Relaxed structures from a DFT study of Si on Ga's site at the intrinsic stacking fault on (111) in GaAs (F-43m)

They can include metastable forms, forms that only their symmetry keeps from distorting, and reference structures, such as a clean host or a free molecule. Many lattices were held, and may come from another functional. Learned potentials proposed many of the starting structures, and made any amorphous part.

A periodic cell with the fault and a point defect at one site (96 As, 95 Ga and 1 Si atoms, charge +1), relaxed in r2SCAN:
192
Lattice="12.0318 -6.9465 0 0 13.8931 0 0 0 26.2312" pbc="T T T"
As 10.023 -3.473 2.433
As 4.01 -0.002 2.434
As 8.021 -0.001 2.438
As 2.004 3.472 2.434
As 6.017 3.473 2.432
As 10.025 3.472 2.438
As -0.001 6.946 2.438
As 4.01 6.946 2.438
As 8.02 6.945 2.438
As 2.005 10.415 2.433
As 6.016 10.418 2.438
As -0.001 13.892 2.433
Ga 12.029 -4.631 3.243
Ga 4.012 2.316 3.244
Ga 2.005 12.731 3.243
Ga 6.015 -1.159 3.251
Ga 10.027 -1.159 3.253
Ga 8.019 2.314 3.253
Ga 2.005 5.787 3.25
Ga 6.014 5.787 3.253
Ga 10.027 5.788 3.25
Ga -0.001 9.262 3.253
Ga 4.011 9.262 3.253
Ga 8.021 9.26 3.254
As 12.027 -4.63 5.703
As 6.017 -1.159 5.711
As 10.029 -1.159 5.715
As 4.014 2.317 5.704
As 8.019 2.313 5.715
As 2.005 5.789 5.711
As 6.013 5.787 5.715
As 10.025 5.787 5.71
As -0.001 9.263 5.715
As 4.011 9.263 5.715
As 8.023 9.26 5.715
As 2.005 12.729 5.703
Ga 4.012 -2.312 6.526
Ga 8.022 -2.317 6.525
Ga 2.005 1.157 6.489
Ga 6.013 1.154 6.526
Ga 10.027 1.157 6.528
Ga 0.004 4.629 6.526
Ga 4.007 4.629 6.526
Ga 8.02 4.63 6.525
Ga 2.005 8.105 6.524
Ga 6.016 8.104 6.528
Ga 10.029 8.101 6.527
Ga -0.001 11.581 6.526
As 10.029 -5.79 8.991
As 4.01 -2.313 8.991
As 8.02 -2.314 8.983
As 2.005 1.158 8.951
As 6.013 1.157 8.991
As 10.027 1.157 8.989
As 0.003 4.629 8.991
As 4.009 4.629 8.991
As 8.023 4.632 8.983
As 2.006 8.102 8.983
As 6.016 8.105 8.989
As 0.001 11.58 8.991
Ga 6.017 -3.471 9.807
Ga 10.024 -3.472 9.8
Ga 0.018 0.01 9.787
Ga 3.994 0.01 9.787
Ga 8.021 -0.001 9.808
Ga 2.006 3.454 9.787
Ga 6.019 3.475 9.8
Ga 10.026 3.474 9.807
Ga 0.003 6.946 9.807
Ga 4.01 6.947 9.807
Ga 8.022 6.945 9.808
Ga 2.006 10.417 9.8
As 6.002 -3.458 12.277
As 10.011 -3.463 12.27
As 0.051 0.03 12.295
As 3.96 0.03 12.295
As 8.002 0.007 12.277
As 2.005 3.415 12.295
As 6.032 3.483 12.27
As 10.042 3.488 12.277
As 0.006 6.928 12.277
As 4.007 6.928 12.277
As 8.041 6.953 12.277
As 2.006 10.402 12.27
Ga 10.027 -5.757 13.125
Ga 8.008 -2.307 13.116
Ga 12.005 -2.33 13.125
Si 2.005 1.158 13.098
Ga 6.015 1.189 13.125
Ga 10.027 1.158 13.108
Ga 4.037 4.616 13.125
Ga 8.034 4.639 13.115
Ga 2.006 8.089 13.115
Ga 6.016 8.105 13.108
Ga 0.027 11.563 13.125
Ga 3.984 11.563 13.125
As 2.006 1.159 15.506
As 10.018 -5.781 15.58
As 8.021 -2.313 15.577
As 12.022 -2.31 15.58
As 6.026 1.165 15.58
As 10.028 1.159 15.571
As 4.021 4.637 15.579
As 8.023 4.633 15.576
As 2.006 8.104 15.577
As 6.017 8.106 15.571
As 0.002 11.568 15.58
As 4.01 11.568 15.58
Ga 6.023 -3.476 16.402
Ga 10.022 -3.469 16.41
Ga 4.032 -0.01 16.375
Ga 8.031 -0.001 16.402
Ga 2.006 3.498 16.375
Ga 6.022 3.478 16.409
Ga 10.021 3.469 16.402
Ga 8.014 6.945 16.402
Ga 12.013 6.937 16.375
Ga 0 6.955 16.402
Ga 4.013 6.956 16.402
Ga 2.006 10.415 16.41
As 6.014 -3.473 18.85
As 0.011 0.007 18.828
As 4 0.007 18.828
As 12.03 -0.001 18.85
As 2.006 3.462 18.828
As 10.029 3.473 18.85
As 8.022 6.95 18.85
As 10.024 -3.471 18.856
As 8.021 0.003 18.85
As 6.019 3.476 18.855
As 4.013 6.946 18.85
As 2.006 10.417 18.856
Ga 8.019 -4.629 19.673
Ga 2.006 -1.158 19.664
Ga 6.012 -1.154 19.657
Ga 10.025 -1.155 19.673
Ga -0.001 2.317 19.664
Ga 4.013 2.317 19.664
Ga 8.024 2.317 19.673
Ga 2.006 5.784 19.657
Ga 6.018 5.791 19.672
Ga 10.032 5.793 19.656
Ga 0 9.26 19.673
Ga 4.012 9.26 19.673
As 8.02 -4.631 22.124
As 2.005 -1.156 22.117
As 6.011 -1.155 22.112
As 10.025 -1.157 22.124
As 0.001 2.315 22.117
As 4.009 2.314 22.117
As 8.022 2.316 22.123
As 2.005 5.783 22.112
As 6.017 5.789 22.123
As 10.031 5.792 22.112
As 0 9.261 22.124
As 4.01 9.26 22.124
Ga 10.027 -5.788 22.937
Ga 4.01 -2.315 22.937
Ga 8.017 -2.313 22.936
Ga 2.005 1.158 22.938
Ga 6.015 1.158 22.937
Ga 10.026 1.158 22.943
Ga 0 4.63 22.937
Ga 4.011 4.63 22.937
Ga 8.025 4.634 22.935
Ga 2.005 8.099 22.936
Ga 6.016 8.104 22.943
Ga 0.001 11.578 22.937
As 10.026 -5.79 25.392
As 8.017 -2.315 25.392
As 2.005 1.157 25.392
As 6.015 1.157 25.392
As 10.026 1.157 25.397
As -0.001 4.63 25.393
As 4.01 4.63 25.392
As 8.023 4.632 25.391
As 2.004 8.1 25.391
As 6.015 8.103 25.397
As 0 11.577 25.392
As 4.01 11.576 25.392
Ga 10.024 -3.473 26.206
Ga 0 -0.001 26.208
Ga 4.01 -0.001 26.208
Ga 8.02 -0.001 26.212
Ga 2.005 3.473 26.208
Ga 6.017 3.474 26.206
Ga 10.027 3.473 26.211
Ga -0.001 6.945 26.212
Ga 4.01 6.945 26.211
Ga 8.021 6.946 26.211
Ga 2.005 10.416 26.206
Ga 6.015 10.419 26.212

A periodic cell with the fault and a point defect at one site (96 As, 95 Ga and 1 Si atoms, charge +1), relaxed in r2SCAN:
192
Lattice="12.0318 -6.9465 0 0 13.8931 0 0 0 26.2312" pbc="T T T"
As 6.022 -3.477 2.442
As 10.025 -3.47 2.435
As 0 0 2.432
As 4.013 0 2.436
As 8.021 0 2.434
As 2.006 3.476 2.436
As 6.009 3.47 2.442
As 10.024 3.471 2.435
As 4.01 6.946 2.434
As 8.018 6.946 2.435
As 0 6.954 2.442
As 2.007 10.417 2.435
Ga 2.007 -1.159 3.237
Ga 6.019 -1.16 3.25
Ga 10.027 -1.154 3.25
Ga -0.001 2.318 3.237
Ga 8.018 2.314 3.25
Ga 2.005 5.793 3.25
Ga 6.013 5.787 3.25
Ga 10.024 5.788 3.237
Ga 4.014 9.261 3.25
Ga 8.029 -4.635 3.26
Ga 4.003 2.311 3.26
Ga 0 9.271 3.26
As 8.032 -4.637 5.729
As 2.013 -1.163 5.701
As 6.021 -1.161 5.711
As 10.026 -1.15 5.71
As -0.001 2.326 5.701
As 3.999 2.309 5.729
As 8.015 2.312 5.71
As 2.005 5.796 5.71
As 6.009 5.785 5.711
As 10.017 5.784 5.7
As 0 9.276 5.729
As 4.016 9.259 5.71
Ga 10.049 -5.802 6.51
Ga 4.02 -2.321 6.521
Ga 8.029 -2.315 6.53
Ga 1.982 1.145 6.51
Ga 6.012 1.152 6.53
Ga 10.024 1.165 6.53
Ga 0 4.643 6.52
Ga 4.003 4.631 6.53
Ga 8.011 4.626 6.52
Ga 2.009 8.111 6.53
Ga 6.02 8.098 6.53
Ga 0 11.605 6.51
As 10.076 -5.817 9.006
As 4.025 -2.324 8.978
As 8.035 -2.326 8.986
As 1.955 1.128 9.006
As 5.999 1.151 8.987
As 10.03 1.177 8.987
As 0 4.648 8.978
As 3.996 4.619 8.987
As 8.006 4.622 8.978
As 2.003 8.122 8.986
As 6.033 8.098 8.987
As 0.001 11.635 9.006
Ga 6.03 -3.48 9.819
Ga 10.052 -3.457 9.831
Si 0 0 9.809
Ga 4.012 -0.03 9.831
Ga 8.022 0.001 9.818
Ga 1.98 3.488 9.831
Ga 6.003 3.465 9.819
Ga 10.001 3.489 9.831
Ga 4.012 6.946 9.818
Ga 8.021 6.917 9.831
Ga 0.001 6.962 9.819
Ga 2.032 10.434 9.831
As 0 -0.001 12.218
As 6.016 -3.474 12.281
As 10.026 -3.461 12.285
As 4.022 -0.006 12.286
As 8.022 0 12.281
As 2.006 3.484 12.286
As 6.016 3.473 12.281
As 10.017 3.467 12.285
As 0 6.946 12.281
As 4.011 6.945 12.281
As 8.011 6.94 12.285
As 2.016 10.413 12.286
Ga 10.004 -5.776 13.087
Ga 4.016 -2.319 13.121
Ga 8.013 -2.311 13.115
Ga 10.027 1.148 13.115
Ga 2.028 1.169 13.087
Ga 6.024 1.162 13.116
Ga 0 4.636 13.121
Ga 4.019 4.635 13.115
Ga 8.016 4.627 13.121
Ga 2.005 8.093 13.115
Ga 6.008 8.108 13.115
Ga 0.001 11.551 13.087
As 10.036 -5.794 15.553
As 4.014 -2.317 15.578
As 8.022 -2.316 15.575
As 1.998 1.153 15.553
As 6.017 1.157 15.576
As 10.027 1.158 15.575
As 0.001 4.634 15.578
As 4.011 4.631 15.575
As 8.019 4.629 15.578
As 2.006 8.104 15.575
As 6.017 8.104 15.575
As 0.001 11.587 15.553
Ga 6.02 -3.475 16.399
Ga 10.029 -3.476 16.388
Ga 0.001 0 16.395
Ga 4.009 0 16.388
Ga 8.022 0 16.399
Ga 2.005 3.471 16.388
Ga 6.014 3.472 16.4
Ga 10.029 3.475 16.388
Ga 0.001 6.949 16.399
Ga 4.012 6.947 16.399
Ga 8.025 6.947 16.388
Ga 2.005 10.422 16.388
As 6.016 -3.474 18.849
As 10.027 -3.478 18.841
As 0.001 -0.001 18.846
As 4.008 0.002 18.841
As 8.022 -0.001 18.849
As 2.007 3.469 18.841
As 6.017 3.473 18.849
As 10.031 3.474 18.841
As 0.001 6.946 18.849
As 4.011 6.946 18.849
As 8.025 6.948 18.841
As 2.002 10.421 18.841
Ga 8.022 -4.631 19.664
Ga 2.007 -1.158 19.664
Ga 6.014 -1.157 19.662
Ga 10.028 -1.161 19.662
Ga 0.001 2.316 19.663
Ga 4.012 2.315 19.665
Ga 8.025 2.317 19.662
Ga 2.006 5.786 19.663
Ga 6.019 5.79 19.663
Ga 10.027 5.788 19.663
Ga 0.001 9.262 19.664
Ga 4.009 9.263 19.662
As 8.022 -4.631 22.119
As 2.006 -1.158 22.119
As 6.015 -1.157 22.118
As 10.027 -1.16 22.118
As 0.001 2.316 22.119
As 4.011 2.315 22.119
As 8.024 2.316 22.118
As 2.006 5.786 22.118
As 6.018 5.79 22.118
As 10.027 5.788 22.119
As 0.001 9.262 22.119
As 4.009 9.263 22.118
Ga 10.027 -5.789 22.935
Ga 4.012 -2.316 22.938
Ga 8.02 -2.316 22.934
Ga 2.006 1.158 22.935
Ga 6.018 1.159 22.934
Ga 10.028 1.156 22.934
Ga 0.001 4.631 22.938
Ga 4.013 4.631 22.934
Ga 8.022 4.631 22.938
Ga 2.005 8.103 22.934
Ga 6.016 8.105 22.934
Ga 0.001 11.577 22.935
As 10.026 -5.789 25.392
As 4.012 -2.317 25.396
As 8.02 -2.315 25.391
As 2.006 1.158 25.393
As 6.017 1.158 25.392
As 10.027 1.157 25.391
As 0 4.633 25.396
As 4.012 4.631 25.392
As 8.02 4.63 25.396
As 2.005 8.103 25.391
As 6.015 8.105 25.391
As 0 11.577 25.392
Ga 6.019 -3.475 26.212
Ga 10.025 -3.472 26.206
Ga 0 0 26.203
Ga 4.012 0.001 26.207
Ga 8.021 0 26.206
Ga 2.007 3.474 26.207
Ga 6.014 3.472 26.212
Ga 10.027 3.472 26.206
Ga 0 6.95 26.212
Ga 4.011 6.947 26.206
Ga 8.02 6.947 26.206
Ga 2.006 10.418 26.206

A periodic cell with the fault and a point defect at one site (96 As, 95 Ga and 1 Si atoms, charge +1), relaxed in r2SCAN:
192
Lattice="12.0318 -6.9465 0 0 13.8931 0 0 0 26.2312" pbc="T T T"
As 6.014 -3.472 2.434
As 10.027 -3.474 2.436
As 0.001 0 2.437
As 4.011 0 2.436
As 8.022 0 2.44
As 2.006 3.473 2.436
As 6.02 3.475 2.434
As 10.027 3.473 2.436
As 0.001 6.943 2.434
As 4.012 6.946 2.44
As 8.022 6.946 2.436
As 2.006 10.42 2.436
Ga 8.02 -4.63 3.25
Ga 4.014 2.317 3.25
Ga 0.001 9.259 3.249
Ga 2.007 -1.158 3.252
Ga 6.016 -1.158 3.255
Ga 10.028 -1.158 3.254
Ga 0.001 2.315 3.252
Ga 8.023 2.316 3.254
Ga 2.006 5.788 3.255
Ga 6.018 5.788 3.254
Ga 10.027 5.789 3.252
Ga 4.012 9.263 3.254
As 8.021 -4.63 5.707
As 2.008 -1.159 5.709
As 6.018 -1.159 5.713
As 10.029 -1.158 5.713
As 0.002 2.315 5.709
As 4.015 2.316 5.708
As 8.023 2.315 5.713
As 2.007 5.788 5.713
As 6.018 5.787 5.713
As 10.028 5.788 5.709
As 0.002 9.258 5.707
As 4.013 9.262 5.713
Ga 10.026 -5.788 6.518
Ga 4.013 -2.316 6.528
Ga 8.024 -2.316 6.527
Ga 2.01 1.158 6.518
Ga 6.018 1.156 6.527
Ga 10.028 1.158 6.527
Ga 0.002 4.63 6.528
Ga 4.012 4.63 6.527
Ga 8.024 4.631 6.527
Ga 2.008 8.105 6.527
Ga 6.019 8.103 6.527
Ga 0.002 11.574 6.518
As 10.025 -5.788 8.976
As 4.012 -2.316 8.988
As 8.025 -2.317 8.986
As 2.011 1.159 8.977
As 6.017 1.155 8.986
As 10.028 1.158 8.986
As 0.002 4.629 8.988
As 4.011 4.63 8.986
As 8.024 4.63 8.987
As 2.008 8.105 8.986
As 6.019 8.102 8.986
As 0.002 11.572 8.977
Ga 6.019 -3.475 9.802
Ga 10.03 -3.477 9.806
Ga 0.002 -0.001 9.769
Ga 4.01 0 9.806
Ga 8.023 -0.001 9.806
Ga 2.007 3.47 9.806
Ga 6.017 3.472 9.802
Ga 10.03 3.474 9.806
Ga 0.002 6.947 9.802
Ga 4.013 6.946 9.806
Ga 8.026 6.946 9.806
Ga 2.006 10.421 9.806
As 0.001 -0.001 12.245
As 6.017 -3.474 12.274
As 10.028 -3.478 12.284
As 4.008 0 12.284
As 8.022 -0.001 12.279
As 2.005 3.469 12.285
As 6.016 3.472 12.274
As 10.03 3.475 12.284
As 0.001 6.946 12.274
As 4.012 6.946 12.279
As 8.026 6.947 12.284
As 2.003 10.421 12.284
Ga 10.044 -5.8 13.084
Ga 4.013 -2.318 13.097
Ga 8.02 -2.318 13.1
Ga 1.988 1.147 13.083
Ga 6.016 1.158 13.1
Ga 10.029 1.156 13.1
Ga 0 4.633 13.096
Ga 4.012 4.629 13.1
Ga 8.019 4.629 13.096
Ga 2.004 8.103 13.1
Ga 6.017 8.105 13.1
Ga 0 11.596 13.083
As 10.078 -5.818 15.591
As 4.025 -2.324 15.566
As 8.035 -2.328 15.569
As 1.955 1.128 15.591
As 5.998 1.153 15.569
As 10.031 1.176 15.569
As 0 4.648 15.566
As 3.997 4.618 15.569
As 8.006 4.622 15.566
As 2.001 8.122 15.569
As 6.034 8.099 15.569
As 0 11.636 15.591
Ga 6.03 -3.481 16.402
Ga 10.051 -3.458 16.412
Si 0 0 16.392
Ga 4.012 -0.029 16.413
Ga 8.021 0 16.395
Ga 1.981 3.489 16.413
Ga 6.003 3.466 16.402
Ga 10.002 3.487 16.412
Ga 4.011 6.947 16.395
Ga 8.021 6.918 16.412
Ga 0 6.962 16.402
Ga 2.031 10.433 16.412
As 12.03 -6.946 18.784
As 8.02 0 18.845
As 4.009 6.947 18.846
As 6.016 -3.474 18.851
As 10.018 -3.467 18.855
As 4.019 0.003 18.855
As 12.03 0.002 18.851
As 2.011 3.48 18.855
As 6.013 3.473 18.851
As 10.023 3.464 18.855
As 8.011 6.95 18.855
As 2.006 10.411 18.855
Ga 8.016 -4.628 19.679
Ga 2.025 -1.169 19.651
Ga 6.024 -1.162 19.675
Ga 10.025 -1.147 19.675
Ga -0.001 2.341 19.651
Ga 4.014 2.319 19.679
Ga 8.012 2.31 19.675
Ga 2.005 5.799 19.675
Ga 6.006 5.785 19.675
Ga 10.004 5.777 19.651
Ga -0.001 9.257 19.679
Ga 4.018 9.257 19.675
As 8.018 -4.63 22.127
As 12.03 -4.643 22.105
As 1.993 -1.151 22.105
As 6.015 -1.156 22.124
As 10.024 -1.158 22.124
As 4.011 2.317 22.127
As 8.021 2.315 22.124
As 12.03 2.315 22.127
As 2.005 5.789 22.124
As 6.014 5.791 22.124
As 10.036 5.796 22.105
As 4.008 9.262 22.124
Ga 10.024 -5.787 22.941
Ga 4.005 -2.312 22.931
Ga 8.019 -2.314 22.946
Ga 2.005 1.159 22.94
Ga 6.016 1.159 22.946
Ga 10.025 1.157 22.946
Ga -0.001 4.626 22.931
Ga 4.011 4.633 22.946
Ga 8.025 4.635 22.931
Ga 2.004 8.103 22.946
Ga 6.013 8.106 22.946
Ga -0.001 11.577 22.94
As 10.027 -5.789 25.393
As 4.006 -2.312 25.387
As 8.02 -2.315 25.397
As 2.004 1.157 25.393
As 6.016 1.158 25.397
As 10.026 1.157 25.397
As 0 4.626 25.387
As 4.011 4.632 25.397
As 8.025 4.634 25.386
As 2.005 8.104 25.397
As 6.015 8.105 25.397
As -0.001 11.579 25.393
Ga 6.012 -3.471 26.21
Ga 10.027 -3.473 26.212
Ga 0 0.001 26.214
Ga 4.01 0.001 26.212
Ga 8.021 0 26.216
Ga 2.005 3.473 26.212
Ga 6.019 3.476 26.21
Ga 10.027 3.474 26.212
Ga 0 6.943 26.21
Ga 4.01 6.947 26.217
Ga 8.022 6.947 26.212
Ga 2.005 10.421 26.212

A periodic cell with the fault and a point defect at one site (96 As, 95 Ga and 1 Si atoms, charge +1), relaxed in r2SCAN:
192
Lattice="12.0318 -6.9465 0 0 13.8931 0 0 0 26.2312" pbc="T T T"
As 10.024 -3.473 2.443
As 0.011 0.006 2.423
As 3.999 0.006 2.423
As 8.021 0.001 2.442
As 12.03 -0.001 2.442
As 2.005 3.46 2.422
As 6.017 3.474 2.444
As 10.027 3.472 2.442
As 4.011 6.945 2.442
As 8.021 6.947 2.442
As 2.005 10.417 2.443
As 6.014 10.418 2.443
Ga 6.011 -1.156 3.249
Ga 2.005 5.783 3.249
Ga 10.031 5.791 3.249
Ga 8.019 -4.631 3.264
Ga 12.03 -4.63 3.257
Ga 10.025 -1.158 3.264
Ga 4.012 2.316 3.257
Ga 8.022 2.316 3.264
Ga 6.017 5.789 3.264
Ga -0.001 9.26 3.264
Ga 4.01 9.26 3.264
Ga 2.005 12.733 3.257
As 8.02 -4.631 5.715
As 2.006 -1.156 5.71
As 6.011 -1.155 5.704
As 10.025 -1.158 5.715
As 0.001 2.315 5.71
As 4.009 2.315 5.71
As 8.022 2.316 5.715
As 2.005 5.782 5.704
As 6.017 5.789 5.715
As 10.032 5.792 5.704
As 0 9.261 5.715
As 4.01 9.261 5.715
Ga 10.028 -5.788 6.529
Ga 4.01 -2.315 6.529
Ga 8.017 -2.313 6.527
Ga 2.006 1.158 6.531
Ga 6.016 1.158 6.53
Ga 10.027 1.158 6.533
Ga 0 4.63 6.529
Ga 4.011 4.63 6.53
Ga 8.026 4.634 6.527
Ga 2.005 8.099 6.527
Ga 6.016 8.104 6.533
Ga 0.001 11.578 6.529
As 10.028 -5.789 8.983
As 4.011 -2.315 8.983
As 8.02 -2.314 8.981
As 2.006 1.158 8.984
As 6.016 1.158 8.983
As 10.027 1.158 8.986
As 0.001 4.631 8.983
As 4.011 4.631 8.983
As 8.024 4.633 8.981
As 2.006 8.102 8.981
As 6.016 8.104 8.987
As 0.001 11.578 8.983
Ga 6.017 -3.472 9.806
Ga 10.026 -3.472 9.802
Ga 0.001 0 9.805
Ga 4.012 0 9.806
Ga 8.022 0 9.807
Ga 2.006 3.474 9.806
Ga 6.018 3.474 9.802
Ga 10.027 3.474 9.807
Ga 0.002 6.947 9.806
Ga 4.011 6.947 9.807
Ga 8.023 6.947 9.807
Ga 2.006 10.418 9.802
As 6.018 -3.472 12.276
As 10.028 -3.473 12.272
As 0 0 12.274
As 4.012 0 12.275
As 8.022 -0.001 12.276
As 2.006 3.474 12.275
As 6.017 3.473 12.272
As 10.026 3.474 12.276
As 0.002 6.948 12.275
As 4.01 6.947 12.276
As 8.022 6.945 12.276
As 2.006 10.42 12.272
Ga 10.027 -5.788 13.096
Ga 4.011 -2.317 13.096
Ga 8.024 -2.317 13.101
Ga 2.005 1.157 13.094
Ga 6.017 1.159 13.097
Ga 10.027 1.158 13.096
Ga -0.001 4.632 13.096
Ga 4.012 4.631 13.097
Ga 8.019 4.629 13.101
Ga 2.006 8.107 13.101
Ga 6.017 8.105 13.096
Ga 0.001 11.577 13.096
As 10.026 -5.789 15.568
As 4.014 -2.317 15.567
As 8.03 -2.319 15.574
As 2.007 1.158 15.565
As 6.02 1.158 15.568
As 10.028 1.158 15.567
As 0.001 4.634 15.568
As 4.013 4.634 15.568
As 8.016 4.628 15.574
As 2.007 8.113 15.574
As 6.018 8.105 15.566
As 0 11.576 15.568
Ga 6.021 -3.473 16.384
Ga 10.037 -3.477 16.394
Ga 0 0 16.373
Ga 4.014 0 16.373
Ga 8.026 -0.001 16.384
Ga 2.007 3.476 16.373
Ga 6.01 3.469 16.394
Ga 10.025 3.473 16.384
Ga 8.02 6.945 16.384
Ga 0.003 6.951 16.384
Ga 4.012 6.951 16.384
Ga 2.007 10.43 16.394
As 6.023 -3.476 18.843
As 4.02 -0.005 18.835
As 8.027 -0.003 18.843
As 2.006 3.484 18.835
As 10.021 3.47 18.843
As 8.017 6.943 18.843
As 12.024 6.942 18.835
As 0.001 6.953 18.844
As 4.012 6.953 18.843
As 10.039 -3.479 18.862
As 6.005 3.467 18.862
As 2.006 10.432 18.861
Ga 2.006 -1.131 19.644
Ga 0.024 2.303 19.645
Ga 3.988 2.303 19.644
Ga 6.027 -1.163 19.655
Ga 10.035 -1.158 19.662
Ga 8.018 2.31 19.662
Ga 12.03 2.322 19.662
Ga 2.007 5.801 19.655
Ga 6.01 5.789 19.662
Ga 10.018 5.784 19.655
Ga 4.015 9.269 19.662
Ga 8.026 9.256 19.662
As 8.039 -4.638 22.12
As 6.029 -1.166 22.114
As 10.039 -1.168 22.12
As 2.006 -1.102 22.14
As 0.049 2.287 22.142
As 3.96 2.286 22.141
As 8.004 2.308 22.12
As 2.005 5.804 22.115
As 6.001 5.777 22.12
As 10.012 5.78 22.114
As 0.003 9.28 22.12
As 4.008 9.279 22.12
Ga 8.034 -2.323 22.948
Si 2.005 1.156 22.942
Ga 10.027 1.158 22.945
Ga 8.007 4.623 22.947
Ga 2.006 8.12 22.948
Ga 6.017 8.104 22.945
Ga 4.036 -2.303 22.96
Ga 6.017 1.13 22.961
Ga 0.023 4.647 22.96
Ga 3.987 4.645 22.96
Ga 12.007 4.644 22.96
Ga 10.026 8.075 22.96
As 2.005 1.157 25.336
As 8.02 -2.317 25.398
As 12.024 -2.309 25.404
As 6.025 1.16 25.404
As 10.026 1.158 25.396
As 4.017 4.637 25.404
As 8.02 4.63 25.398
As 12.029 4.621 25.403
As 2.004 8.104 25.398
As 6.015 8.103 25.396
As 10.016 8.106 25.403
As 4.012 11.567 25.404
Ga 10.021 -3.471 26.226
Ga 4.033 -0.014 26.2
Ga 8.03 -0.005 26.224
Ga 12.03 0.009 26.225
Ga 2.005 3.498 26.2
Ga 6.02 3.475 26.227
Ga 10.018 3.468 26.224
Ga 8.012 6.941 26.224
Ga 12.009 6.933 26.2
Ga 4.011 6.956 26.224
Ga 2.005 10.414 26.226
Ga 6.023 10.414 26.225
